Relaxed structures from a DFT study of a Si dangling bond (backed by two N and one O) near the interface of Si2N2O on Si(001)

They can include metastable forms and reference structures, such as a clean host or a free molecule. Learned potentials proposed many of the starting structures, and made any amorphous part.

A periodic cell (H7N50O25Si161, net moment 1 μB), relaxed in r2SCAN:
243
Lattice="11.5491 0 0 0 11.5491 0 -0.0578 0.2343 28.0609" pbc="T T T"
O 7.332 7.477 0.097
N 11.339 0.211 0.17
N 3.505 3.34 0.354
Si 9.497 3.908 0.712
Si 6.546 11.493 0.671
Si 5.859 7.665 0.836
Si 1.392 0.326 0.898
Si 5.104 3.709 0.916
Si 1.347 7.767 0.907
Si 9.711 0.094 0.985
Si 10.463 7.808 0.993
Si 2.078 4.026 1.138
Si 1.898 9.803 2.041
Si 5.817 1.82 2.101
Si 9.611 5.869 2.074
Si 5.962 9.657 2.097
Si 9.534 2.062 2.246
Si 5.561 5.734 2.16
Si 9.754 9.675 2.255
Si 1.673 2.088 2.409
Si 1.911 5.982 2.364
Si 7.626 5.824 3.428
Si 3.898 9.759 3.378
Si 3.809 1.92 3.48
Si 7.628 1.992 3.584
Si 11.462 5.775 3.595
Si 7.783 9.621 3.57
Si 0.091 9.747 3.617
Si 11.363 2.044 3.741
Si 3.818 5.933 3.684
Si 3.827 0.049 4.882
Si 3.831 3.884 4.863
Si 7.664 3.945 4.883
Si 7.678 7.704 4.908
Si 11.531 7.765 4.916
Si 3.865 7.897 4.913
Si 7.697 11.585 4.907
Si 11.511 0.076 5.011
Si 11.473 3.95 5.047
Si 5.741 3.939 6.244
Si 1.925 0.074 6.294
Si 5.756 0.063 6.253
Si 1.927 3.898 6.267
Si 9.534 3.941 6.33
Si 9.6 7.75 6.295
Si 1.923 7.786 6.27
Si 5.767 7.803 6.298
Si 9.576 11.598 6.332
Si 1.921 2 7.649
Si 5.76 2.012 7.606
Si 1.94 5.828 7.61
Si 5.735 5.842 7.635
Si 9.577 1.999 7.661
Si 9.585 5.841 7.688
Si 1.898 9.7 7.654
Si 5.762 9.725 7.661
Si 9.575 9.677 7.682
Si 3.847 2.024 8.991
Si 7.655 2.007 9.012
Si 11.528 2.003 8.992
Si 0.01 5.801 8.98
Si 3.823 5.818 9.013
Si 7.649 5.834 9.027
Si 3.83 9.715 9.018
Si 11.529 9.691 9.018
Si 7.657 9.721 9.053
Si 0.006 7.722 10.321
Si 3.827 7.755 10.332
Si -0.018 0.095 10.36
Si 3.838 0.127 10.364
Si 7.66 0.119 10.406
Si -0.004 3.9 10.396
Si 3.819 3.904 10.416
Si 7.662 3.902 10.412
Si 7.644 7.764 10.358
Si 9.614 7.728 11.636
Si 9.615 0.106 11.726
Si 1.914 0.164 11.721
Si 5.722 7.725 11.71
Si 1.919 7.758 11.694
Si 5.728 0.127 11.772
Si 1.896 3.898 11.815
Si 5.735 3.881 11.793
Si 9.613 3.893 11.762
Si 9.627 9.655 12.947
Si 1.909 9.742 12.953
Si 5.699 9.676 12.988
Si 5.749 5.814 13.117
Si 1.925 5.87 13.116
Si 9.577 5.859 13.058
Si 9.659 1.981 13.178
Si 1.893 1.996 13.262
Si 5.723 2.009 13.256
Si 7.672 9.544 14.208
Si 3.776 9.697 14.34
Si 0.003 9.823 14.279
Si 11.495 5.989 14.388
Si 7.737 1.938 14.529
Si 3.854 5.798 14.513
Si 7.68 5.775 14.471
Si -0.03 2.037 14.691
Si 3.792 1.985 14.711
Si 7.665 11.368 15.6
Si 7.602 7.748 15.734
Si 3.78 7.802 15.721
Si -0.017 7.994 15.666
Si 0.005 4.187 15.848
Si 7.825 3.887 15.905
Si 3.802 11.44 15.912
Si 11.443 11.491 15.94
Si 3.812 4 16.093
Si 9.561 8.217 16.908
Si 5.851 10.691 16.9
Si 1.857 7.863 17.082
Si 5.653 8.173 17.064
Si 5.905 3.667 17.233
Si 9.373 11.117 17.172
Si 9.742 4.415 17.321
Si 1.801 4.64 17.328
Si 1.831 11.103 17.257
O 9.308 1.003 18.014
N 1.691 6.3 18.03
N 1.907 9.443 17.979
N 9.106 9.586 18.053
N 6.101 2.192 18.268
H 10.081 3.345 18.283
O 5.321 7.261 18.432
O 1.489 3.503 18.492
Si 9.772 6.576 18.462
N 1.937 0.659 18.601
N 6.319 4.69 18.631
Si 6.167 0.494 18.731
N 8.261 7.149 19.089
Si 1.732 2.203 19.419
Si 5.507 5.973 19.427
Si 8.867 1.453 19.497
Si 6.657 3.261 19.512
Si 8.3 8.844 19.477
N 11.022 7.036 19.646
N 4.865 11.213 19.609
Si 3.322 0.342 19.708
Si 1.119 6.548 19.685
Si 1.656 9.45 19.684
N 7.511 0.474 19.879
H 7.918 6.669 19.916
O 6.817 9.382 19.933
N 3.38 2.052 19.958
N 8.258 3.013 19.978
N 4.114 5.131 20.003
O 0.077 9.649 20.028
N 2.106 7.906 20.34
O 10.135 1.158 20.463
N 2.52 10.627 20.599
Si 4.127 3.407 20.667
Si 10.844 8.395 20.719
O 5.72 3.114 20.849
N 1.346 5.301 20.783
O 6.273 6.473 20.833
Si 5.516 10.01 20.753
N 0.82 2.474 20.943
N 9.225 8.782 20.942
Si 3.004 5.464 21.25
N 4.726 8.588 21.436
Si 7.504 0.333 21.597
Si 10.864 2.051 21.612
Si 8.449 3.258 21.695
O 10.061 3.479 21.807
Si 1.349 3.89 21.787
Si 3.073 8.124 21.811
N 3.067 3.869 21.885
N 6.035 11.135 21.992
H 7.709 4.433 22.134
Si 5.906 7.448 22.109
O -0.032 8.186 22.187
Si 2.436 10.77 22.273
N 8.724 10.972 22.339
N 8.051 1.764 22.5
N 3.049 6.578 22.52
Si 8.679 9.289 22.48
O 3.62 0.192 22.691
N 7.165 8.471 22.748
O 1.092 11.404 22.861
N 2.588 9.255 22.991
Si 5.133 0.334 23.213
N 10.773 1.403 23.24
Si 9.149 0.704 23.417
N 5.169 2.046 23.392
H 6.05 2.541 23.43
N 0.805 4.246 23.43
N 5.378 6.382 23.465
H 6.793 8.796 23.642
Si 11.072 8.062 23.741
Si 0.839 1.054 23.921
O 7.942 6.048 23.869
N 10.52 6.482 23.931
N 9.715 9.112 23.917
N 2.205 2.121 23.981
Si 3.768 5.996 24.003
Si 3.877 2.622 24.316
Si 11.316 5.09 24.41
N 3.483 4.334 24.465
Si 6.519 5.948 24.611
Si 2.078 9.443 24.625
Si 1.881 3.682 24.683
Si 9.204 5.925 24.828
N 5.393 11.356 24.808
N 0.833 8.225 24.85
N 8.52 11.555 24.907
N 9.878 4.339 25.017
H 5.223 10.406 25.106
O 6.545 4.444 25.217
Si 9.191 10.019 25.285
N 3.213 6.863 25.393
O 0.623 0.582 25.465
N 0.703 5.518 25.848
O 6.424 7.082 25.783
O 3.294 9.424 25.774
Si 1.508 6.997 25.863
N 4.139 2.083 25.981
Si 5.421 0.968 26.068
N 6.873 1.94 26.138
O 8.052 9.175 26.098
O 8.911 6.672 26.245
N 9.826 1.716 26.309
N 1.619 3.215 26.345
O 10.388 10.463 26.303
Si 8.274 0.972 26.367
Si 9.777 3.413 26.443
Si 10.998 0.436 26.544
Si 6.88 3.606 26.593
Si 7.687 7.689 26.602
Si 3.502 8.038 26.638
Si 2.945 2.428 27.152
Si 0.802 4.419 27.255
N 8.378 3.856 27.356
N 1.965 7.676 27.391
O 5.456 11.647 27.455
O 5.797 4.231 27.578
H 10 8.188 27.643
N 10.792 3.988 27.692
O 4.7 8.13 27.689
O 2.426 1.006 27.803
N 8.151 0.289 28.005

A periodic cell (H7N50O25Si161, charge +1), relaxed in HSE06:
243
Lattice="11.5491 0 0 0 11.5491 0 -0.0578 0.2343 28.0609" pbc="T T T"
O 7.285 7.511 0.079
N 11.321 0.213 0.182
N 3.5 3.353 0.359
Si 9.494 3.909 0.733
Si 6.542 11.525 0.677
Si 5.832 7.698 0.846
Si 1.376 0.337 0.903
Si 5.095 3.719 0.939
Si 9.696 0.106 0.993
Si 1.316 7.766 0.972
Si 10.438 7.81 1.024
Si 2.077 4.019 1.158
Si 5.811 1.834 2.122
Si 9.598 5.866 2.096
Si 5.945 9.688 2.104
Si 1.883 9.819 2.058
Si 5.54 5.755 2.166
Si 9.524 2.066 2.262
Si 9.736 9.689 2.268
Si 1.666 2.083 2.426
Si 1.898 5.97 2.391
Si 7.607 5.836 3.437
Si 3.885 9.772 3.391
Si 3.803 1.924 3.493
Si 7.62 2.003 3.602
Si 11.446 5.778 3.614
Si 7.766 9.629 3.58
Si 0.074 9.755 3.629
Si 3.809 5.944 3.703
Si 11.352 2.052 3.755
Si 7.686 0.044 4.918
Si 3.816 0.057 4.897
Si 3.823 3.89 4.872
Si 7.651 3.958 4.894
Si 7.665 7.713 4.917
Si 11.519 7.772 4.925
Si 3.853 7.911 4.925
Si 11.501 0.084 5.022
Si 11.462 3.954 5.064
Si 1.914 0.08 6.304
Si 5.747 0.069 6.263
Si 9.566 0.054 6.34
Si 1.919 3.904 6.276
Si 5.731 3.946 6.254
Si 9.521 3.95 6.339
Si 1.911 7.795 6.278
Si 5.756 7.81 6.307
Si 9.588 7.757 6.301
Si 5.751 2.018 7.613
Si 1.931 5.835 7.616
Si 5.725 5.849 7.642
Si 1.913 2.006 7.656
Si 9.566 2.006 7.666
Si 9.575 5.85 7.695
Si 1.888 9.706 7.66
Si 5.753 9.731 7.668
Si 9.566 9.683 7.688
Si 3.838 2.03 8.995
Si 7.646 2.012 9.017
Si 11.518 2.009 8.995
Si 0.002 5.807 8.983
Si 3.814 5.824 9.018
Si 7.64 5.84 9.032
Si 3.82 9.721 9.022
Si 11.52 9.696 9.022
Si 7.649 9.726 9.057
Si -0.001 7.728 10.323
Si 3.819 7.761 10.333
Si 3.831 0.132 10.365
Si 7.652 0.123 10.408
Si 11.524 0.1 10.36
Si -0.012 3.905 10.398
Si 3.811 3.91 10.418
Si 7.655 3.908 10.414
Si 7.637 7.77 10.362
Si 9.609 7.732 11.637
Si 9.609 0.108 11.724
Si 1.907 0.168 11.718
Si 5.713 7.732 11.71
Si 1.912 7.762 11.694
Si 5.72 0.132 11.771
Si 1.889 3.901 11.814
Si 5.728 3.886 11.791
Si 9.607 3.896 11.762
Si 1.905 9.746 12.949
Si 9.624 9.659 12.946
Si 5.692 9.683 12.988
Si 5.741 5.821 13.111
Si 1.92 5.873 13.113
Si 9.572 5.862 13.057
Si 9.653 1.982 13.172
Si 1.887 1.997 13.258
Si 5.717 2.013 13.251
Si 7.667 9.549 14.202
Si 3.77 9.7 14.339
Si 0.002 9.829 14.275
Si 11.492 5.99 14.387
Si 7.731 1.939 14.52
Si 3.849 5.801 14.508
Si 7.672 5.781 14.461
Si 3.788 1.985 14.703
Si 11.513 2.036 14.682
Si 7.66 11.371 15.596
Si 3.777 7.805 15.718
Si 7.599 7.754 15.723
Si -0.018 7.998 15.658
Si -0.002 4.181 15.84
Si 7.816 3.891 15.887
Si 3.8 11.443 15.909
Si 11.443 11.495 15.937
Si 3.812 3.998 16.079
Si 9.559 8.225 16.895
Si 5.848 10.685 16.895
Si 1.853 7.863 17.076
Si 5.656 8.168 17.054
Si 5.905 3.655 17.224
Si 9.375 11.12 17.16
Si 9.727 4.42 17.299
Si 1.799 4.622 17.312
Si 1.834 11.105 17.257
O 9.308 0.993 18.02
N 1.681 6.286 18.012
N 1.902 9.45 17.979
N 9.116 9.589 18.04
N 6.097 2.188 18.268
H 10.043 3.356 18.272
Si 9.762 6.579 18.44
O 5.331 7.241 18.417
O 1.506 3.478 18.48
N 1.939 0.633 18.632
N 6.336 4.674 18.619
Si 6.156 0.493 18.725
N 8.261 7.159 19.078
Si 1.744 2.191 19.42
Si 5.516 5.949 19.398
Si 8.865 1.447 19.495
Si 6.666 3.25 19.508
Si 8.317 8.852 19.454
Si 1.102 6.533 19.649
N 11.014 7.031 19.635
N 4.856 11.204 19.611
Si 3.312 0.322 19.739
Si 1.639 9.462 19.674
N 7.496 0.488 19.883
H 7.913 6.68 19.901
O 6.847 9.408 19.924
N 3.381 2.031 19.981
N 8.269 3.009 19.979
N 4.119 5.095 19.963
O 0.07 9.647 20.035
N 2.098 7.9 20.29
O 10.133 1.15 20.464
Si 4.138 3.389 20.662
Si 10.841 8.384 20.706
Si 5.544 10.025 20.732
N 2.499 10.614 20.656
O 5.73 3.111 20.847
N 1.341 5.285 20.754
O 6.268 6.435 20.82
N 0.832 2.461 20.95
N 9.229 8.782 20.931
Si 2.999 5.437 21.182
N 4.767 8.578 21.359
Si 7.503 0.344 21.594
Si 10.876 2.03 21.607
Si 8.466 3.249 21.689
Si 3.131 8.104 21.671
O 10.079 3.454 21.822
Si 1.347 3.887 21.784
N 3.071 3.874 21.881
N 6.034 11.143 21.995
H 7.739 4.428 22.137
Si 5.921 7.439 22.068
O -0.037 8.18 22.183
Si 2.452 10.726 22.34
N 8.715 10.971 22.331
N 3.084 6.577 22.424
N 8.067 1.761 22.503
Si 8.668 9.292 22.457
N 7.167 8.453 22.726
O 3.623 11.71 22.739
N 2.692 9.166 22.94
O 1.172 11.23 23.139
Si 5.143 0.347 23.22
N 10.817 1.342 23.216
Si 9.16 0.693 23.408
N 5.148 2.064 23.391
H 6.033 2.551 23.426
N 0.803 4.277 23.434
N 5.369 6.402 23.46
Si 11.03 8.084 23.721
H 6.832 8.705 23.653
Si 3.755 5.996 23.903
O 7.925 6.045 23.877
N 9.684 9.123 23.906
Si 0.854 1.031 23.97
N 2.199 2.145 23.98
N 10.502 6.502 23.96
Si 3.869 2.642 24.325
Si 11.296 5.101 24.414
N 3.462 4.393 24.491
Si 2.407 8.74 24.502
Si 6.504 5.966 24.618
Si 1.865 3.698 24.683
Si 9.182 5.933 24.844
N 0.792 8.254 24.831
N 5.43 11.396 24.815
N 8.521 11.576 24.904
N 9.872 4.356 25.035
H 5.459 10.432 25.103
N 3.081 7.154 25.17
O 6.523 4.479 25.25
Si 9.18 10.039 25.278
O 0.641 0.608 25.52
O 6.397 7.125 25.761
O 3.171 9.514 25.757
N 0.687 5.525 25.873
Si 1.362 7.037 25.923
N 4.133 2.109 25.98
Si 5.428 1.005 26.075
N 6.877 1.971 26.145
O 8.04 9.194 26.086
N 9.826 1.728 26.306
N 1.622 3.242 26.341
O 8.872 6.687 26.25
O 10.382 10.474 26.289
Si 8.272 0.992 26.37
Si 9.772 3.421 26.459
Si 10.988 0.442 26.56
Si 6.881 3.628 26.616
Si 7.659 7.716 26.595
Si 3.426 8.17 26.696
Si 2.938 2.444 27.161
Si 0.796 4.41 27.282
N 8.381 3.872 27.37
N 1.942 7.666 27.41
O 5.454 11.684 27.457
O 5.801 4.237 27.608
N 10.787 3.986 27.707
O 4.66 8.18 27.676
H 10.004 8.173 27.662
O 2.406 1.031 27.809
N 8.144 0.31 28.005

A periodic cell (H7N50O25Si161, net moment 1 μB), relaxed in HSE06:
243
Lattice="11.5491 0 0 0 11.5491 0 -0.0578 0.2343 28.0609" pbc="T T T"
O 7.319 7.491 0.088
N 11.338 0.211 0.167
N 3.51 3.334 0.364
Si 9.51 3.909 0.721
Si 6.553 11.509 0.673
Si 5.852 7.668 0.833
Si 1.389 0.327 0.896
Si 5.103 3.704 0.935
Si 1.345 7.763 0.908
Si 9.714 0.101 0.98
Si 10.462 7.808 1.012
Si 2.085 4.022 1.14
Si 1.891 9.803 2.043
Si 5.821 1.82 2.12
Si 9.614 5.867 2.088
Si 5.96 9.664 2.093
Si 5.562 5.738 2.167
Si 9.54 2.062 2.251
Si 9.754 9.683 2.26
Si 1.675 2.086 2.41
Si 1.912 5.981 2.365
Si 7.626 5.826 3.435
Si 3.895 9.764 3.376
Si 3.809 1.918 3.486
Si 7.635 1.996 3.594
Si 11.466 5.776 3.601
Si 7.78 9.624 3.57
Si 0.09 9.749 3.62
Si 11.367 2.046 3.747
Si 3.818 5.936 3.689
Si 3.825 0.048 4.886
Si 3.832 3.886 4.864
Si 7.666 3.949 4.891
Si 7.678 7.708 4.91
Si 11.53 7.766 4.918
Si 3.863 7.904 4.914
Si 7.698 11.586 4.911
Si 11.513 0.078 5.015
Si 11.475 3.951 5.053
Si 5.74 3.941 6.247
Si 1.925 0.075 6.298
Si 5.755 0.065 6.255
Si 1.929 3.899 6.27
Si 9.536 3.944 6.334
Si 1.922 7.79 6.271
Si 5.766 7.806 6.298
Si 9.6 7.752 6.296
Si 9.577 11.599 6.334
Si 5.759 2.013 7.607
Si 1.939 5.831 7.611
Si 5.734 5.844 7.635
Si 1.921 2.001 7.651
Si 9.577 2.001 7.663
Si 9.584 5.845 7.69
Si 1.897 9.701 7.656
Si 5.761 9.727 7.662
Si 9.574 9.678 7.684
Si 3.846 2.026 8.993
Si 7.654 2.009 9.013
Si 11.527 2.005 8.993
Si 0.01 5.803 8.98
Si 3.822 5.821 9.014
Si 7.647 5.836 9.027
Si 3.828 9.718 9.019
Si 11.527 9.693 9.02
Si 7.656 9.724 9.053
Si 0.005 7.724 10.321
Si 3.825 7.758 10.331
Si -0.019 0.097 10.361
Si 3.836 0.129 10.364
Si 7.658 0.121 10.407
Si -0.006 3.902 10.397
Si 3.816 3.907 10.416
Si 7.66 3.904 10.413
Si 7.643 7.767 10.358
Si 9.613 7.73 11.634
Si 9.613 0.108 11.726
Si 1.912 0.166 11.72
Si 5.719 7.73 11.708
Si 1.917 7.76 11.693
Si 5.726 0.131 11.772
Si 1.893 3.899 11.815
Si 5.732 3.884 11.792
Si 9.611 3.894 11.762
Si 9.627 9.656 12.946
Si 1.908 9.743 12.951
Si 5.696 9.68 12.988
Si 5.745 5.82 13.113
Si 1.922 5.873 13.115
Si 9.574 5.861 13.057
Si 9.656 1.982 13.177
Si 1.889 1.996 13.261
Si 5.719 2.012 13.255
Si 7.67 9.548 14.204
Si 3.773 9.697 14.339
Si 0.003 9.826 14.277
Si 11.493 5.992 14.388
Si 7.733 1.942 14.526
Si 3.851 5.8 14.51
Si 7.674 5.782 14.464
Si 3.789 1.983 14.708
Si 11.516 2.037 14.69
Si 7.66 11.37 15.597
Si 3.774 7.803 15.721
Si 7.599 7.755 15.728
Si -0.021 7.998 15.666
Si 0 4.189 15.846
Si 7.815 3.895 15.897
Si 3.797 11.437 15.911
Si 11.441 11.489 15.941
Si 3.809 4 16.085
Si 9.554 8.226 16.906
Si 5.848 10.686 16.898
Si 1.851 7.862 17.085
Si 5.652 8.171 17.059
Si 5.9 3.662 17.233
Si 9.369 11.119 17.168
Si 9.729 4.428 17.307
Si 1.798 4.639 17.326
Si 1.83 11.098 17.262
O 9.305 0.997 18.017
N 1.687 6.298 18.027
N 1.904 9.44 17.982
N 9.104 9.59 18.047
N 6.098 2.188 18.264
H 10.045 3.355 18.27
O 5.327 7.248 18.418
O 1.495 3.492 18.482
Si 9.77 6.586 18.457
N 1.943 0.654 18.606
N 6.313 4.681 18.629
Si 6.164 0.492 18.73
N 8.263 7.159 19.084
Si 1.735 2.202 19.42
Si 5.505 5.967 19.421
Si 8.861 1.45 19.497
Si 6.652 3.253 19.511
Si 8.303 8.852 19.471
N 11.022 7.035 19.64
N 4.866 11.213 19.608
Si 3.322 0.339 19.711
Si 1.118 6.547 19.682
Si 1.66 9.446 19.687
N 7.504 0.478 19.88
H 7.907 6.68 19.905
O 6.821 9.392 19.93
N 3.378 2.048 19.963
N 8.255 3.009 19.972
N 4.114 5.124 19.998
O 0.085 9.644 20.036
N 2.108 7.9 20.337
O 10.13 1.161 20.461
N 2.53 10.62 20.604
Si 4.125 3.408 20.662
Si 10.846 8.39 20.715
O 5.716 3.111 20.845
N 1.35 5.301 20.78
O 6.265 6.473 20.826
Si 5.521 10.015 20.754
N 0.817 2.478 20.938
N 9.23 8.791 20.933
Si 3.005 5.465 21.244
N 4.73 8.594 21.433
Si 7.502 0.335 21.596
Si 10.861 2.052 21.607
Si 8.448 3.252 21.686
O 10.057 3.476 21.8
Si 1.35 3.889 21.787
Si 3.078 8.126 21.802
N 3.067 3.872 21.882
N 6.034 11.14 21.995
H 7.709 4.426 22.129
Si 5.904 7.447 22.103
O -0.045 8.169 22.185
Si 2.439 10.766 22.279
N 8.718 10.972 22.34
N 8.054 1.761 22.494
N 3.066 6.579 22.509
Si 8.679 9.289 22.473
N 7.167 8.468 22.737
O 3.623 11.728 22.713
O 1.102 11.41 22.863
N 2.582 9.246 22.986
Si 5.135 0.334 23.222
N 10.774 1.4 23.23
Si 9.152 0.705 23.41
N 5.165 2.045 23.399
H 6.041 2.544 23.424
N 0.801 4.249 23.428
N 5.382 6.387 23.466
H 6.796 8.791 23.628
Si 11.066 8.06 23.74
Si 0.839 1.06 23.916
O 7.944 6.041 23.874
N 9.714 9.117 23.91
N 2.199 2.134 23.981
Si 3.771 5.998 23.996
N 10.517 6.485 23.95
Si 3.869 2.624 24.315
Si 11.313 5.09 24.413
N 3.482 4.338 24.458
Si 6.522 5.964 24.616
Si 2.077 9.428 24.62
Si 1.88 3.696 24.686
Si 9.201 5.925 24.84
N 0.829 8.218 24.846
N 5.405 11.365 24.818
N 8.531 11.568 24.907
N 9.881 4.345 25.03
H 5.212 10.424 25.124
O 6.547 4.474 25.251
Si 9.197 10.029 25.278
N 3.208 6.865 25.386
O 0.618 0.591 25.458
N 0.72 5.503 25.839
O 6.427 7.115 25.767
O 3.288 9.416 25.772
Si 1.508 6.992 25.856
N 4.139 2.091 25.979
Si 5.43 0.987 26.067
N 6.883 1.955 26.137
O 8.067 9.185 26.098
N 9.831 1.723 26.313
N 1.628 3.217 26.346
O 8.899 6.676 26.25
O 10.392 10.47 26.296
Si 8.28 0.982 26.369
Si 10.998 0.441 26.54
Si 9.783 3.418 26.453
Si 6.891 3.615 26.608
Si 7.686 7.704 26.599
Si 3.493 8.033 26.637
Si 2.948 2.429 27.155
Si 0.811 4.415 27.255
N 8.39 3.859 27.371
N 1.957 7.67 27.387
O 5.464 11.678 27.459
O 5.814 4.217 27.609
N 10.801 3.993 27.698
O 4.684 8.116 27.694
H 9.995 8.177 27.663
O 2.422 1.011 27.807
N 8.154 0.302 28.006

A periodic cell (H7N50O25Si161, charge -1), relaxed in HSE06:
243
Lattice="11.5491 0 0 0 11.5491 0 -0.0578 0.2343 28.0609" pbc="T T T"
O 7.272 7.465 0.074
N 11.3 0.22 0.217
N 3.49 3.386 0.373
Si 9.51 3.927 0.7
Si 6.533 11.518 0.693
Si 5.785 7.719 0.751
Si 1.361 0.376 0.912
Si 5.083 3.74 0.935
Si 1.335 7.825 0.875
Si 9.684 0.117 1.012
Si 10.448 7.84 1.006
Si 2.057 4.074 1.123
Si 1.871 9.844 2.047
Si 5.794 1.848 2.121
Si 5.516 5.793 2.128
Si 9.601 5.891 2.071
Si 5.933 9.672 2.09
Si 9.516 2.094 2.256
Si 1.89 6.033 2.342
Si 9.732 9.696 2.277
Si 1.651 2.14 2.412
Si 7.595 5.86 3.401
Si 3.874 9.782 3.378
Si 3.785 1.944 3.484
Si 7.61 2.022 3.593
Si 11.451 5.808 3.587
Si 7.753 9.632 3.571
Si 0.075 9.771 3.627
Si 11.345 2.075 3.749
Si 3.79 5.964 3.674
Si 3.808 0.071 4.883
Si 7.678 0.056 4.904
Si 3.814 3.913 4.856
Si 7.641 3.983 4.874
Si 7.661 7.719 4.908
Si 11.517 7.786 4.919
Si 3.846 7.921 4.913
Si 11.498 0.103 5.014
Si 11.461 3.983 5.046
Si 5.723 3.964 6.24
Si 1.911 0.091 6.297
Si 5.74 0.082 6.251
Si 9.561 0.067 6.329
Si 1.915 3.92 6.266
Si 9.517 3.971 6.321
Si 1.908 7.804 6.273
Si 5.75 7.818 6.297
Si 9.586 7.768 6.294
Si 1.912 2.019 7.647
Si 5.747 2.032 7.6
Si 1.931 5.846 7.614
Si 5.721 5.86 7.637
Si 9.564 2.022 7.651
Si 9.574 5.861 7.69
Si 1.887 9.717 7.656
Si 5.75 9.742 7.658
Si 9.565 9.695 7.681
Si 3.838 2.039 8.989
Si 7.645 2.022 9.004
Si 11.517 2.018 8.987
Si 0.002 5.814 8.982
Si 3.814 5.832 9.018
Si 7.638 5.847 9.026
Si 3.82 9.729 9.018
Si 11.519 9.704 9.021
Si 7.647 9.735 9.051
Si 0.003 7.733 10.324
Si 3.823 7.769 10.334
Si 3.832 0.14 10.362
Si 7.654 0.133 10.401
Si 11.526 0.11 10.36
Si -0.01 3.909 10.397
Si 3.812 3.915 10.418
Si 7.654 3.912 10.408
Si 7.639 7.776 10.356
Si 9.61 7.733 11.634
Si 9.608 0.114 11.723
Si 1.911 0.172 11.722
Si 5.72 7.737 11.71
Si 1.918 7.762 11.699
Si 5.724 0.139 11.77
Si 1.892 3.901 11.817
Si 5.731 3.886 11.791
Si 9.605 3.896 11.758
Si 9.626 9.661 12.942
Si 1.914 9.748 12.954
Si 5.705 9.688 12.988
Si 5.746 5.822 13.111
Si 1.929 5.87 13.122
Si 9.571 5.86 13.052
Si 9.655 1.986 13.176
Si 1.896 1.999 13.268
Si 5.722 2.015 13.258
Si 7.677 9.56 14.211
Si 3.785 9.693 14.34
Si 0.003 9.821 14.272
Si 11.49 5.979 14.382
Si 7.736 1.946 14.532
Si 3.865 5.787 14.52
Si 7.674 5.784 14.463
Si 3.801 1.983 14.721
Si 11.517 2.032 14.687
Si 7.676 11.378 15.613
Si 3.782 7.795 15.719
Si 7.596 7.758 15.724
Si -0.032 7.985 15.65
Si 0.012 4.178 15.845
Si 7.824 3.902 15.901
Si 3.817 11.428 15.914
Si 11.444 11.482 15.934
Si 3.843 3.991 16.114
Si 9.55 8.223 16.904
Si 5.869 10.686 16.919
Si 1.842 7.838 17.059
Si 5.656 8.159 17.068
Si 1.838 11.088 17.243
Si 9.387 11.116 17.191
Si 5.948 3.648 17.286
Si 9.739 4.427 17.303
Si 1.812 4.624 17.327
N 1.89 9.415 17.932
N 1.681 6.283 18.011
N 9.103 9.581 18.047
O 9.367 0.976 18.064
N 6.182 2.18 18.3
H 10.027 3.352 18.267
O 5.337 7.212 18.408
O 1.51 3.482 18.476
Si 9.769 6.581 18.451
N 1.971 0.66 18.565
N 6.366 4.664 18.678
Si 6.236 0.484 18.76
N 8.258 7.148 19.073
Si 1.752 2.191 19.425
Si 5.518 5.948 19.441
Si 8.292 8.839 19.478
Si 3.372 0.335 19.643
Si 8.942 1.397 19.567
Si 6.727 3.236 19.57
N 11.019 7.028 19.623
Si 1.679 9.409 19.639
N 4.927 11.23 19.611
Si 1.114 6.531 19.675
N 7.564 0.438 19.911
N 3.41 2.041 19.931
H 7.904 6.668 19.894
O 6.805 9.361 19.93
N 8.332 2.964 20.041
N 4.121 5.112 20.004
O 0.108 9.627 20.014
N 2.11 7.871 20.312
O 10.191 1.042 20.526
N 2.63 10.555 20.471
Si 4.141 3.395 20.667
Si 10.845 8.389 20.701
N 1.339 5.291 20.777
O 6.263 6.475 20.837
Si 5.52 10.007 20.775
N 0.821 2.467 20.906
O 5.738 3.106 20.867
N 9.224 8.774 20.929
Si 2.996 5.454 21.248
N 4.706 8.592 21.466
Si 7.536 0.297 21.635
Si 10.99 1.833 21.724
Si 8.567 3.167 21.763
Si 1.326 3.866 21.772
Si 3.033 8.139 21.816
O 10.171 3.279 21.929
N 3.053 3.853 21.863
N 6.064 11.113 22.015
Si 5.873 7.432 22.121
Si 2.445 10.803 22.121
H 7.87 4.374 22.193
O 11.476 8.157 22.171
N 8.721 10.914 22.377
O 1.171 11.713 22.385
N 8.088 1.701 22.55
N 3.042 6.58 22.512
Si 8.665 9.243 22.486
O 3.68 11.658 22.637
N 7.148 8.436 22.743
N 2.441 9.309 22.899
Si 5.147 0.307 23.233
N 10.836 1.155 23.345
N 5.211 2.015 23.427
H 6.099 2.494 23.425
N 0.813 4.194 23.445
Si 9.186 0.624 23.466
N 5.359 6.36 23.473
H 6.771 8.8 23.617
Si 11.05 8.052 23.732
O 7.944 6.007 23.874
N 10.531 6.457 23.919
N 9.678 9.07 23.931
Si 1.032 0.647 24.016
N 2.298 1.989 24.033
Si 3.736 5.987 24.011
Si 3.922 2.598 24.348
N 3.47 4.305 24.438
Si 11.35 5.085 24.432
Si 1.895 9.711 24.515
Si 1.894 3.541 24.624
Si 6.516 5.94 24.608
Si 9.217 5.903 24.824
N 0.782 8.334 24.826
N 5.351 11.352 24.847
N 8.491 11.518 24.949
N 9.904 4.33 25.029
H 5.038 10.443 25.157
O 6.533 4.453 25.254
Si 9.206 10.003 25.305
N 3.177 6.922 25.365
O 0.663 0.772 25.641
O 3.139 9.546 25.675
Si 1.466 7.098 25.822
O 6.437 7.101 25.751
N 0.65 5.624 25.881
N 4.173 2.128 26.04
Si 5.416 0.978 26.095
N 6.873 1.938 26.166
O 8.907 6.654 26.24
O 8.102 9.163 26.16
N 1.64 3.292 26.329
O 10.431 10.488 26.274
Si 8.258 0.954 26.388
N 9.786 1.714 26.35
Si 9.782 3.408 26.45
Si 3.434 8.178 26.541
Si 10.987 0.472 26.581
Si 6.884 3.605 26.615
Si 7.691 7.675 26.595
Si 2.935 2.481 27.157
Si 0.801 4.483 27.221
N 8.388 3.872 27.363
N 1.933 7.79 27.352
O 5.447 11.659 27.484
O 5.824 4.227 27.625
O 4.661 8.261 27.586
N 10.807 3.987 27.692
H 9.959 8.211 27.665
O 2.405 1.077 27.842
N 8.131 0.291 28.041
